Relaxed structures from a DFT study of O on Te's site beside a vacancy of Te across the layer in free-standing monolayer 2H-MoTe2

They can include metastable forms and reference structures, such as a clean host or a free molecule. Learned potentials proposed many of the starting structures, and made any amorphous part.

A slab (Mo36OTe70, charge +1, net moment 1 μB), relaxed in HSE06:
107
Lattice="21.0747 0 0 -10.5374 18.2512 0 0 0 20" pbc="T T F"
Te 3.472 2.042 8.154
Te 7.014 2.031 8.2
Te 10.538 2.03 8.218
Te 14.067 2.033 8.2
Te 17.637 2.05 8.221
Te -1.736 4.973 8.216
Te 1.749 5.03 8.154
Te 5.248 5.058 8.241
Te 8.772 5.067 8.2
Te 12.287 5.068 8.199
Te 15.799 5.073 8.211
Te -3.511 8.09 8.193
Te 0.001 8.069 8.229
Te 3.51 8.101 8.2
Te 7.018 8.106 8.2
Te 10.53 8.108 8.212
Te 14.044 8.111 8.194
Te -1.757 11.142 8.204
Te 1.758 11.147 8.205
Te 8.775 11.149 8.199
Te 12.29 11.149 8.194
Te -5.275 11.15 8.215
Te 5.271 11.153 8.218
Te -7.044 14.208 8.192
Te -3.524 14.201 8.204
Te 0.002 14.197 8.218
Te 3.526 14.203 8.211
Te 7.037 14.207 8.2
Te 10.536 14.187 8.211
Te -1.762 17.243 8.205
Te 1.77 17.246 8.211
Te -8.856 17.302 8.215
Te -5.306 17.26 8.23
Te 5.305 17.258 8.223
Te 8.837 17.289 8.22
Mo 7.023 0.018 9.995
Mo 14.07 0.019 9.998
Mo 17.624 0.035 10.005
Mo -0.01 0.148 9.997
Mo 3.433 0.06 9.991
Mo -1.631 2.96 9.998
Mo 5.238 2.994 9.998
Mo 8.765 3.048 9.996
Mo 12.315 3.047 9.994
Mo 15.83 3.038 9.99
Mo 1.827 3.084 9.999
Mo 0.013 5.987 9.991
Mo -3.492 6.06 9.986
Mo 3.456 6.082 9.998
Mo 7.031 6.088 9.996
Mo 10.531 6.07 9.993
Mo 14.036 6.09 9.989
Mo -1.774 9.105 9.99
Mo 1.771 9.116 9.995
Mo 5.265 9.109 9.996
Mo 8.766 9.127 9.993
Mo 12.299 9.129 9.99
Mo 15.806 9.099 9.988
Mo -3.51 12.17 9.99
Mo 0 12.153 9.994
Mo 3.509 12.172 9.996
Mo 7.04 12.183 9.994
Mo 10.536 12.152 9.989
Mo 14.026 12.181 9.988
Mo -8.792 15.239 9.986
Mo -5.297 15.205 9.99
Mo -1.77 15.218 9.994
Mo 1.771 15.219 9.997
Mo 5.295 15.217 9.998
Mo 8.789 15.231 9.99
Mo 0.002 18.246 9.996
O 0.068 2.066 10.31
Te 3.475 2.033 11.846
Te 7.015 2.029 11.792
Te 10.539 2.031 11.773
Te 14.07 2.038 11.79
Te 17.639 2.066 11.772
Te -1.737 4.982 11.765
Te 1.742 5.037 11.846
Te 5.249 5.059 11.754
Te 8.775 5.068 11.79
Te 12.289 5.071 11.785
Te 15.802 5.076 11.765
Te -3.512 8.087 11.784
Te -0.001 8.068 11.754
Te 3.508 8.104 11.792
Te 7.02 8.108 11.79
Te 10.533 8.109 11.771
Te 14.045 8.112 11.784
Te -5.276 11.15 11.763
Te -1.76 11.14 11.779
Te 1.756 11.146 11.785
Te 8.78 11.149 11.785
Te 12.291 11.15 11.784
Te 5.273 11.154 11.773
Te -7.047 14.208 11.784
Te -3.527 14.2 11.778
Te -0.001 14.195 11.772
Te 3.526 14.202 11.783
Te 7.044 14.207 11.79
Te 10.54 14.188 11.765
Te -1.764 17.241 11.785
Te 1.768 17.246 11.784
Te -8.849 17.298 11.765
Te -5.309 17.259 11.754
Te 5.3 17.255 11.779
Te 8.852 17.283 11.772

A slab (Mo36OTe70), relaxed in HSE06:
107
Lattice="21.0747 0 0 -10.5374 18.2512 0 0 0 20" pbc="T T F"
Te 3.353 2.038 8.23
Te 6.97 2.035 8.225
Te 10.537 2.032 8.219
Te 14.104 2.035 8.225
Te 17.72 2.038 8.231
Te -1.685 4.929 8.231
Te 1.687 4.929 8.231
Te 5.239 5.053 8.204
Te 8.771 5.065 8.211
Te 12.304 5.065 8.212
Te 15.836 5.053 8.205
Te -3.491 8.062 8.225
Te 0 8.054 8.225
Te 3.491 8.062 8.226
Te 7.016 8.105 8.212
Te 10.537 8.112 8.205
Te 14.059 8.105 8.212
Te -1.756 11.135 8.226
Te 1.757 11.135 8.226
Te -5.272 11.152 8.22
Te 5.272 11.152 8.22
Te 8.782 11.164 8.211
Te 12.293 11.164 8.211
Te -7.058 14.239 8.224
Te -3.529 14.205 8.225
Te 0 14.195 8.223
Te 3.529 14.204 8.226
Te 7.058 14.238 8.225
Te 10.537 14.229 8.204
Te -1.772 17.247 8.225
Te 1.772 17.247 8.226
Te -5.319 17.266 8.223
Te 5.319 17.266 8.224
Te -8.869 17.369 8.23
Te 8.869 17.368 8.23
Mo 3.452 0.035 10.017
Mo 6.989 0.008 10.005
Mo 10.537 0.007 10.003
Mo 14.085 0.008 10.006
Mo 17.625 0.035 10.018
Mo 0 0.35 9.993
Mo -1.454 2.868 9.994
Mo 1.453 2.867 9.994
Mo 8.761 3.043 9.999
Mo 12.314 3.043 9.999
Mo 5.189 3.052 10.002
Mo 15.886 3.051 10.004
Mo 0 6.013 10.019
Mo 3.482 6.011 10.004
Mo 17.594 6.011 10.004
Mo 7.004 6.072 9.996
Mo 10.537 6.084 9.994
Mo 14.07 6.072 9.996
Mo -5.259 9.108 9.999
Mo -1.746 9.091 10.006
Mo 1.746 9.091 10.007
Mo 5.259 9.108 10
Mo 8.782 9.125 9.994
Mo 12.293 9.125 9.994
Mo -7.036 12.185 9.998
Mo -3.518 12.164 10.004
Mo 0 12.161 10.007
Mo 3.518 12.164 10.004
Mo 7.036 12.185 9.999
Mo 10.537 12.191 9.995
Mo -5.294 15.237 10.005
Mo -1.762 15.213 10.006
Mo 1.762 15.213 10.006
Mo 5.294 15.236 10.006
Mo 8.829 15.272 10.003
Mo 12.244 15.273 10.002
O 0.001 2.028 11.109
Te 6.975 2.041 11.779
Te 10.537 2.037 11.781
Te 14.099 2.041 11.78
Te 3.361 2.059 11.782
Te 17.714 2.059 11.784
Te -1.707 4.923 11.784
Te 1.709 4.923 11.784
Te 5.245 5.056 11.793
Te 8.773 5.069 11.78
Te 12.302 5.069 11.78
Te 15.83 5.056 11.793
Te -3.499 8.063 11.78
Te 0 8.065 11.796
Te 3.499 8.063 11.78
Te 7.021 8.105 11.78
Te 10.538 8.112 11.782
Te 14.054 8.105 11.781
Te -5.276 11.15 11.781
Te -1.759 11.136 11.786
Te 1.759 11.136 11.786
Te 5.276 11.15 11.782
Te 8.785 11.161 11.78
Te 12.29 11.161 11.78
Te -7.061 14.233 11.779
Te -3.53 14.202 11.785
Te 0 14.196 11.79
Te 3.529 14.202 11.786
Te 7.061 14.232 11.78
Te 10.537 14.222 11.793
Te -1.77 17.249 11.785
Te 1.77 17.249 11.785
Te -5.31 17.261 11.795
Te 5.31 17.261 11.795
Te -8.884 17.353 11.782
Te 8.885 17.352 11.783

A slab (Mo36OTe70, net moment 2 μB), relaxed in HSE06:
107
Lattice="21.0747 0 0 -10.5374 18.2512 0 0 0 20" pbc="T T F"
Te 3.421 2.032 8.196
Te 6.992 2.031 8.206
Te 10.538 2.029 8.204
Te 14.083 2.032 8.207
Te 17.654 2.032 8.197
Te -1.723 4.949 8.227
Te 1.723 4.948 8.226
Te 5.249 5.054 8.203
Te 8.776 5.064 8.194
Te 12.3 5.064 8.195
Te 15.826 5.054 8.206
Te -3.499 8.075 8.203
Te -0.001 8.069 8.203
Te 3.499 8.075 8.201
Te 7.018 8.103 8.193
Te 10.538 8.108 8.193
Te 14.057 8.103 8.195
Te -1.757 11.139 8.201
Te 1.757 11.139 8.2
Te -5.272 11.152 8.202
Te 5.272 11.152 8.2
Te 8.781 11.157 8.19
Te 12.294 11.157 8.191
Te -7.048 14.225 8.199
Te -3.525 14.203 8.203
Te 0 14.196 8.203
Te 3.525 14.203 8.202
Te 7.048 14.226 8.198
Te 10.537 14.213 8.186
Te -1.768 17.244 8.205
Te 1.768 17.245 8.205
Te -8.853 17.341 8.221
Te -5.306 17.258 8.209
Te 5.306 17.259 8.209
Te 8.853 17.341 8.221
Mo 3.467 0.034 10.001
Mo 7.004 0.006 9.99
Mo 10.537 0.001 9.987
Mo 14.071 0.006 9.991
Mo 17.608 0.033 10.001
Mo 0 0.269 9.985
Mo -1.641 2.917 10.02
Mo 1.64 2.915 10.018
Mo 5.218 3.032 9.99
Mo 8.768 3.042 9.985
Mo 12.307 3.042 9.986
Mo 15.856 3.031 9.992
Mo -3.49 6.042 9.993
Mo 0 6.033 9.991
Mo 3.491 6.042 9.99
Mo 7.019 6.074 9.982
Mo 10.537 6.078 9.98
Mo 14.055 6.075 9.984
Mo -5.262 9.111 9.983
Mo -1.752 9.103 9.986
Mo 1.752 9.103 9.985
Mo 5.262 9.111 9.98
Mo 8.779 9.126 9.977
Mo 12.296 9.125 9.978
Mo -3.516 12.167 9.984
Mo 0 12.161 9.984
Mo 3.516 12.167 9.982
Mo 7.037 12.183 9.979
Mo 10.537 12.178 9.975
Mo 14.037 12.184 9.98
Mo -5.29 15.225 9.987
Mo -1.763 15.213 9.987
Mo 1.763 15.213 9.986
Mo 5.289 15.225 9.986
Mo 8.815 15.253 9.978
Mo 12.26 15.253 9.978
O -0.001 2.056 10.81
Te 3.442 2.042 11.813
Te 6.999 2.034 11.771
Te 10.537 2.031 11.768
Te 14.075 2.033 11.772
Te 17.632 2.041 11.814
Te -1.722 4.989 11.793
Te 1.723 4.988 11.791
Te 5.256 5.061 11.771
Te 8.778 5.068 11.77
Te 12.296 5.068 11.771
Te 15.819 5.06 11.773
Te -3.503 8.083 11.77
Te 0.001 8.075 11.772
Te 3.503 8.083 11.768
Te 7.021 8.107 11.765
Te 10.537 8.111 11.762
Te 14.053 8.107 11.767
Te -1.758 11.141 11.767
Te 1.758 11.141 11.766
Te -5.275 11.152 11.762
Te 5.275 11.152 11.76
Te 8.784 11.157 11.763
Te 12.29 11.157 11.764
Te -7.054 14.222 11.766
Te -3.525 14.199 11.768
Te 0 14.194 11.768
Te 3.525 14.198 11.767
Te 7.053 14.221 11.765
Te 10.537 14.208 11.766
Te -1.765 17.242 11.772
Te 1.765 17.242 11.771
Te -8.863 17.323 11.754
Te -5.297 17.251 11.777
Te 5.297 17.251 11.776
Te 8.863 17.322 11.754

A slab (Mo36OTe70, charge -1, net moment 1 μB), relaxed in r2SCAN+rVV10:
107
Lattice="21.2375 0 0 -10.6187 18.3922 0 0 0 20" pbc="T T F"
Te 3.415 2.041 8.198
Te 7.033 2.049 8.216
Te 10.619 2.045 8.21
Te 14.204 2.049 8.217
Te 17.823 2.042 8.201
Te -1.714 4.935 8.244
Te 1.713 4.934 8.243
Te 5.279 5.089 8.201
Te 8.839 5.103 8.204
Te 12.398 5.103 8.205
Te 15.958 5.089 8.202
Te -3.518 8.12 8.213
Te 0 8.113 8.202
Te 3.517 8.12 8.212
Te 7.069 8.167 8.203
Te 10.619 8.176 8.198
Te 14.169 8.167 8.204
Te -5.311 11.239 8.204
Te -1.769 11.219 8.206
Te 1.769 11.219 8.206
Te 5.31 11.239 8.203
Te 8.85 11.257 8.198
Te 12.388 11.257 8.198
Te -3.55 14.311 8.207
Te 0 14.303 8.206
Te 3.55 14.311 8.207
Te -7.109 14.355 8.208
Te 7.109 14.355 8.208
Te 10.618 14.356 8.187
Te -5.345 17.393 8.205
Te -1.781 17.377 8.211
Te 1.781 17.377 8.211
Te 5.345 17.394 8.206
Te -8.93 17.52 8.207
Te 8.932 17.52 8.208
Mo 3.505 0.035 10.003
Mo 7.054 0.001 9.999
Mo 10.619 0.002 9.999
Mo 14.184 0.001 10
Mo 17.733 0.034 10.004
Mo 0.002 0.386 9.958
Mo -1.551 2.855 10.021
Mo 1.55 2.851 10.018
Mo 5.24 3.064 10.001
Mo 8.834 3.063 9.998
Mo 12.403 3.063 9.998
Mo 15.996 3.064 10.002
Mo 0 6.069 10.002
Mo 3.512 6.062 10.003
Mo 7.062 6.117 9.995
Mo 10.619 6.131 9.993
Mo 14.176 6.118 9.996
Mo 17.725 6.062 10.004
Mo -5.296 9.183 9.992
Mo -1.756 9.164 9.995
Mo 1.756 9.164 9.995
Mo 5.296 9.183 9.991
Mo 8.848 9.202 9.989
Mo 12.389 9.202 9.989
Mo -7.086 12.285 9.989
Mo -3.541 12.258 9.993
Mo 0 12.253 9.994
Mo 3.541 12.258 9.993
Mo 7.086 12.285 9.988
Mo 10.619 12.297 9.985
Mo -1.773 15.327 9.997
Mo 1.773 15.327 9.997
Mo -8.892 15.402 9.989
Mo -5.323 15.351 9.995
Mo 5.323 15.35 9.995
Mo 8.891 15.402 9.99
O -0.001 2.07 11.084
Te 7.038 2.05 11.783
Te 10.618 2.046 11.787
Te 14.199 2.049 11.784
Te 3.427 2.058 11.811
Te 17.81 2.058 11.813
Te -1.716 4.979 11.798
Te 1.716 4.977 11.796
Te 5.285 5.092 11.796
Te 8.841 5.107 11.786
Te 12.396 5.107 11.786
Te 15.952 5.092 11.797
Te -3.522 8.129 11.78
Te 0 8.12 11.791
Te 3.522 8.129 11.78
Te 7.071 8.172 11.78
Te 10.618 8.18 11.782
Te 14.166 8.172 11.78
Te -5.315 11.24 11.778
Te -1.771 11.22 11.781
Te 1.77 11.22 11.781
Te 5.314 11.24 11.778
Te 8.852 11.259 11.776
Te 12.385 11.259 11.776
Te -3.553 14.308 11.783
Te 0 14.3 11.787
Te 3.552 14.308 11.783
Te -7.115 14.351 11.773
Te 7.114 14.35 11.773
Te 10.618 14.351 11.784
Te -5.344 17.388 11.794
Te -1.781 17.375 11.787
Te 1.781 17.375 11.787
Te 5.344 17.388 11.794
Te -8.948 17.505 11.767
Te 8.948 17.504 11.768

A slab (Mo36OTe70, charge -1, net moment 3 μB), relaxed in r2SCAN+rVV10:
107
Lattice="21.2375 0 0 -10.6187 18.3922 0 0 0 20" pbc="T T F"
Te 7.085 2.042 8.193
Te 10.617 2.039 8.213
Te 14.146 2.035 8.193
Te 17.698 2.039 8.159
Te 3.517 2.061 8.193
Te -1.73 5.019 8.199
Te 1.747 5.027 8.213
Te 5.315 5.099 8.219
Te 8.854 5.109 8.208
Te 12.392 5.107 8.206
Te 15.939 5.085 8.227
Te -3.527 8.138 8.212
Te 3.533 8.146 8.21
Te 0.002 8.15 8.202
Te 7.079 8.179 8.207
Te 10.622 8.183 8.215
Te 14.165 8.172 8.208
Te -5.312 11.239 8.217
Te -1.773 11.226 8.209
Te 1.769 11.227 8.209
Te 5.311 11.243 8.217
Te 8.851 11.258 8.206
Te 12.388 11.256 8.206
Te -7.096 14.335 8.207
Te -3.549 14.306 8.205
Te -0.005 14.298 8.213
Te 3.539 14.305 8.204
Te 7.088 14.332 8.203
Te 10.615 14.35 8.23
Te -5.334 17.388 8.222
Te -1.778 17.367 8.208
Te 1.766 17.364 8.205
Te 5.323 17.382 8.228
Te -8.898 17.458 8.181
Te 8.884 17.453 8.18
Mo 3.495 0.031 10
Mo 7.079 0.015 10.001
Mo 14.141 0.01 10.001
Mo 17.736 0.035 10
Mo -0.017 0.083 10
O -0.004 2.143 9.996
Mo 1.757 2.979 10
Mo 5.331 3.044 10
Mo 15.912 3.016 10
Mo 19.398 2.972 10
Mo 8.843 3.062 10.001
Mo 12.392 3.062 10.001
Mo -3.507 6.091 10
Mo 0.006 6.121 10
Mo 3.535 6.102 10
Mo 7.09 6.135 10.001
Mo 10.624 6.129 10.001
Mo 14.155 6.128 10.001
Mo -5.3 9.181 10.001
Mo -1.765 9.18 10.001
Mo 1.767 9.18 10.001
Mo 5.304 9.186 10.001
Mo 8.846 9.211 10.001
Mo 12.398 9.209 10.001
Mo -0.003 12.249 10.001
Mo -7.09 12.284 10.001
Mo -3.537 12.265 10.001
Mo 3.533 12.265 10.001
Mo 7.089 12.285 10.001
Mo 10.618 12.276 10
Mo -5.317 15.329 10.001
Mo -1.78 15.324 10.001
Mo 1.771 15.324 10.001
Mo 5.31 15.319 10.001
Mo -8.845 15.397 10
Mo 8.831 15.393 10
Mo -0.004 18.381 10.001
Te 7.085 2.042 11.808
Te 10.617 2.039 11.789
Te 14.146 2.035 11.808
Te 17.699 2.039 11.841
Te 3.516 2.061 11.807
Te -1.73 5.019 11.801
Te 1.747 5.026 11.787
Te 5.315 5.099 11.782
Te 8.854 5.109 11.794
Te 12.392 5.107 11.796
Te 15.94 5.085 11.774
Te -3.527 8.138 11.789
Te 0.002 8.15 11.799
Te 3.533 8.146 11.791
Te 7.079 8.179 11.794
Te 10.622 8.183 11.787
Te 14.165 8.172 11.794
Te -5.313 11.239 11.784
Te -1.773 11.226 11.793
Te 1.769 11.227 11.793
Te 5.311 11.243 11.784
Te 8.851 11.258 11.795
Te 12.387 11.257 11.795
Te -7.097 14.335 11.794
Te -3.549 14.306 11.796
Te -0.005 14.298 11.789
Te 3.54 14.305 11.797
Te 7.089 14.332 11.798
Te 10.615 14.351 11.77
Te -5.334 17.389 11.779
Te -1.778 17.368 11.794
Te 1.767 17.364 11.797
Te 5.324 17.383 11.773
Te -8.899 17.459 11.818
Te 8.885 17.454 11.82

A slab (Mo36OTe70, charge -1, net moment 1 μB), relaxed in r2SCAN+rVV10:
107
Lattice="21.2375 0 0 -10.6187 18.3922 0 0 0 20" pbc="T T F"
Te 17.683 2.026 8.146
Te 7.079 2.043 8.19
Te 10.613 2.038 8.212
Te 14.141 2.032 8.193
Te 3.492 2.073 8.221
Te -1.72 5.021 8.195
Te 1.758 5.043 8.207
Te 5.323 5.105 8.215
Te 8.857 5.109 8.208
Te 12.396 5.106 8.204
Te 15.948 5.081 8.228
Te -3.525 8.137 8.21
Te 0.006 8.15 8.203
Te 3.539 8.152 8.211
Te 7.085 8.182 8.205
Te 10.626 8.183 8.213
Te 14.169 8.17 8.207
Te -5.311 11.238 8.215
Te -1.773 11.225 8.209
Te 1.77 11.229 8.206
Te 5.314 11.245 8.216
Te 8.854 11.259 8.205
Te 12.39 11.256 8.205
Te -7.096 14.333 8.206
Te -3.551 14.306 8.203
Te -0.007 14.298 8.212
Te 3.537 14.303 8.203
Te 7.091 14.334 8.202
Te 10.615 14.352 8.229
Te -5.339 17.391 8.221
Te -1.783 17.368 8.208
Te 1.762 17.363 8.202
Te 5.319 17.377 8.229
Te -8.898 17.452 8.17
Te 8.885 17.462 8.178
Mo 3.481 0.02 9.999
Mo 7.072 0.019 9.999
Mo 14.136 0.005 10
Mo 17.732 0.035 9.999
Mo 0 0.068 9.998
O -0.021 2.171 10.006
Mo 1.699 3.012 10
Mo 15.912 3.009 10
Mo 19.35 2.977 10.001
Mo 5.334 3.055 9.999
Mo 8.838 3.059 10
Mo 12.388 3.062 10
Mo -3.498 6.092 10
Mo 0.028 6.119 10
Mo 3.545 6.103 10
Mo 7.094 6.14 10
Mo 10.629 6.129 10
Mo 14.16 6.124 10
Mo -5.296 9.181 9.999
Mo -1.764 9.177 10
Mo 1.768 9.185 10
Mo 5.311 9.189 10
Mo 8.85 9.212 9.999
Mo 12.401 9.209 9.999
Mo -0.001 12.249 10
Mo -7.087 12.282 9.999
Mo -3.537 12.265 9.999
Mo 3.533 12.264 10
Mo 7.092 12.287 9.999
Mo 10.621 12.277 9.999
Mo -5.317 15.33 9.999
Mo -1.784 15.323 9.999
Mo 1.768 15.324 10
Mo 5.308 15.314 9.999
Mo -8.844 15.398 9.999
Mo 8.833 15.399 9.999
Mo -0.006 18.38 10
Te 7.079 2.043 11.809
Te 10.613 2.038 11.788
Te 14.141 2.032 11.806
Te 3.492 2.072 11.777
Te -1.721 5.022 11.805
Te 1.758 5.043 11.793
Te 5.323 5.104 11.784
Te 8.858 5.109 11.791
Te 12.396 5.106 11.795
Te 15.947 5.081 11.772
Te -3.525 8.137 11.79
Te 0.006 8.15 11.797
Te 3.539 8.152 11.788
Te 7.085 8.182 11.794
Te 10.626 8.183 11.785
Te 14.169 8.17 11.792
Te -5.311 11.238 11.783
Te -1.773 11.225 11.79
Te 1.77 11.229 11.793
Te 5.315 11.245 11.783
Te 8.854 11.259 11.794
Te 12.39 11.256 11.794
Te -7.096 14.334 11.792
Te -3.551 14.307 11.795
Te -0.007 14.298 11.787
Te 3.537 14.304 11.796
Te 7.092 14.334 11.796
Te 10.615 14.352 11.769
Te -5.34 17.391 11.777
Te -1.783 17.368 11.791
Te 1.762 17.363 11.797
Te 5.319 17.377 11.77
Te -8.898 17.452 11.828
Te 8.886 17.462 11.82
Te 17.683 2.026 11.854

A slab (Mo36OTe70, charge -1, net moment 1 μB), relaxed in HSE06:
107
Lattice="21.0747 0 0 -10.5374 18.2512 0 0 0 20" pbc="T T F"
Te 3.391 2.023 8.214
Te 6.979 2.032 8.224
Te 10.537 2.028 8.215
Te 14.095 2.032 8.224
Te 17.684 2.023 8.215
Te 5.241 5.05 8.208
Te 8.772 5.063 8.211
Te 12.302 5.063 8.211
Te 15.834 5.05 8.208
Te -3.491 8.059 8.222
Te 0 8.058 8.209
Te 3.491 8.059 8.221
Te 7.015 8.103 8.211
Te 10.537 8.111 8.205
Te 14.06 8.103 8.211
Te -1.756 11.134 8.215
Te 1.756 11.134 8.215
Te -5.271 11.151 8.211
Te 5.271 11.151 8.211
Te 8.782 11.166 8.206
Te 12.293 11.166 8.206
Te -7.055 14.241 8.217
Te -3.523 14.2 8.215
Te 0 14.192 8.212
Te 3.523 14.2 8.215
Te 7.055 14.24 8.217
Te 10.537 14.237 8.194
Te -1.767 17.243 8.217
Te 1.767 17.243 8.217
Te -5.302 17.256 8.212
Te 5.302 17.256 8.212
Te -8.86 17.377 8.219
Te 8.86 17.377 8.219
Te -1.704 4.907 8.256
Te 1.704 4.906 8.257
Mo 3.482 0.024 10.006
Mo 7 -0.002 10
Mo 10.537 0.002 9.998
Mo 14.074 -0.001 10
Mo 17.593 0.024 10.006
Mo 0.001 0.368 9.968
Mo -1.544 2.841 10.029
Mo 1.545 2.839 10.028
Mo 5.205 3.044 10.002
Mo 8.768 3.039 9.997
Mo 12.307 3.039 9.997
Mo 15.869 3.043 10.003
Mo 0 6.037 10.005
Mo 3.493 6.02 10.006
Mo 17.582 6.019 10.006
Mo 7.01 6.069 9.995
Mo 10.537 6.083 9.993
Mo 14.065 6.069 9.995
Mo -5.257 9.112 9.993
Mo -1.742 9.096 9.997
Mo 1.742 9.096 9.997
Mo 5.257 9.113 9.993
Mo 8.782 9.128 9.989
Mo 12.293 9.128 9.989
Mo -7.033 12.187 9.99
Mo -3.515 12.163 9.994
Mo 0 12.161 9.995
Mo 3.515 12.164 9.994
Mo 7.032 12.187 9.99
Mo 10.537 12.197 9.987
Mo -5.282 15.231 9.996
Mo -1.759 15.208 9.997
Mo 1.759 15.208 9.997
Mo 5.282 15.231 9.996
Mo 8.827 15.273 9.991
Mo 12.247 15.274 9.991
O 0 2.053 11.074
Te 3.41 2.039 11.806
Te 6.986 2.033 11.775
Te 10.537 2.03 11.779
Te 14.088 2.032 11.776
Te 17.664 2.039 11.806
Te -1.707 4.952 11.795
Te 1.707 4.951 11.794
Te 5.248 5.054 11.791
Te 8.775 5.067 11.779
Te 12.3 5.066 11.778
Te 15.826 5.054 11.791
Te -3.496 8.07 11.774
Te 0 8.066 11.79
Te 3.496 8.07 11.774
Te 7.019 8.107 11.773
Te 10.537 8.114 11.776
Te 14.056 8.107 11.773
Te -1.757 11.136 11.775
Te 1.757 11.136 11.775
Te -5.275 11.153 11.773
Te 5.274 11.153 11.773
Te 8.785 11.167 11.77
Te 12.29 11.167 11.77
Te -7.06 14.236 11.767
Te -3.524 14.197 11.776
Te 0 14.191 11.781
Te 3.524 14.197 11.777
Te 7.059 14.236 11.767
Te 10.537 14.232 11.78
Te -1.766 17.24 11.78
Te 1.766 17.24 11.779
Te -5.298 17.25 11.79
Te 5.298 17.25 11.789
Te -8.876 17.36 11.763
Te 8.876 17.36 11.763

A slab (Mo36OTe70, charge -1, net moment 3 μB), relaxed in HSE06:
107
Lattice="21.0747 0 0 -10.5374 18.2512 0 0 0 20" pbc="T T F"
Te 17.538 2.002 8.141
Te 7.032 2.03 8.201
Te 10.536 2.023 8.221
Te 14.031 2.014 8.2
Te 3.49 2.053 8.22
Te -1.712 4.995 8.199
Te 1.746 4.989 8.245
Te 15.827 5.037 8.24
Te 5.293 5.071 8.219
Te 8.796 5.072 8.214
Te 12.304 5.068 8.21
Te -3.495 8.079 8.218
Te 0.007 8.105 8.198
Te 3.513 8.09 8.214
Te 7.034 8.121 8.215
Te 10.549 8.121 8.222
Te 14.063 8.107 8.215
Te -1.76 11.144 8.215
Te 1.757 11.143 8.216
Te -5.27 11.153 8.223
Te 5.274 11.157 8.224
Te 8.788 11.172 8.212
Te 12.296 11.17 8.213
Te -7.039 14.224 8.216
Te -3.521 14.197 8.212
Te -0.007 14.188 8.22
Te 3.507 14.192 8.209
Te 7.029 14.215 8.209
Te 10.531 14.241 8.241
Te -1.767 17.235 8.216
Te 1.746 17.227 8.209
Te 5.271 17.24 8.241
Te -8.818 17.313 8.185
Te -5.285 17.252 8.224
Te 8.798 17.305 8.177
Mo 3.483 0.019 10.001
Mo 7.022 0.016 10.001
Mo 14.018 0.005 10
Mo 17.593 0.03 10
Mo 21.039 0.04 10.001
O -0.003 2.125 10.001
Mo 1.696 2.932 10
Mo 5.3 3.042 10
Mo 8.777 3.041 10
Mo 12.297 3.041 10
Mo 15.789 2.974 10
Mo 19.176 2.955 10
Mo -3.471 6.051 10
Mo 0.009 6.111 9.999
Mo 3.539 6.065 10
Mo 7.047 6.091 10
Mo 10.551 6.082 10
Mo 14.051 6.078 10
Mo -5.254 9.113 10
Mo -1.746 9.115 10
Mo 1.759 9.112 10
Mo 5.268 9.118 10
Mo 8.786 9.143 10.001
Mo 12.31 9.139 10.001
Mo -7.032 12.188 10.001
Mo -3.51 12.172 10.001
Mo -0.003 12.156 10
Mo 3.507 12.171 10
Mo 7.038 12.187 10.001
Mo 10.54 12.18 10.001
Mo -5.272 15.214 10.001
Mo -1.769 15.207 10.001
Mo 1.754 15.205 10.001
Mo 5.262 15.188 10.001
Mo -8.775 15.276 10.001
Mo 8.752 15.27 10.001
Mo -0.006 18.239 10.001
Te 7.032 2.03 11.8
Te 10.536 2.023 11.78
Te 14.032 2.014 11.801
Te 3.489 2.053 11.781
Te -1.712 4.996 11.8
Te 1.746 4.99 11.755
Te 15.827 5.037 11.759
Te 5.292 5.071 11.782
Te 8.796 5.072 11.787
Te 12.304 5.068 11.79
Te -3.495 8.079 11.782
Te 0.007 8.105 11.802
Te 3.513 8.089 11.785
Te 7.034 8.121 11.786
Te 10.549 8.121 11.779
Te 14.064 8.107 11.786
Te -1.76 11.143 11.785
Te 1.757 11.143 11.784
Te -5.269 11.153 11.778
Te 5.273 11.157 11.777
Te 8.788 11.171 11.79
Te 12.296 11.17 11.788
Te -7.039 14.224 11.786
Te -3.521 14.196 11.79
Te -0.007 14.188 11.781
Te 3.507 14.191 11.792
Te 7.029 14.215 11.793
Te 10.531 14.241 11.762
Te -1.766 17.235 11.786
Te 1.746 17.228 11.792
Te 5.271 17.24 11.76
Te -8.818 17.313 11.817
Te -5.286 17.253 11.778
Te 8.798 17.305 11.825
Te 17.538 2.003 11.859
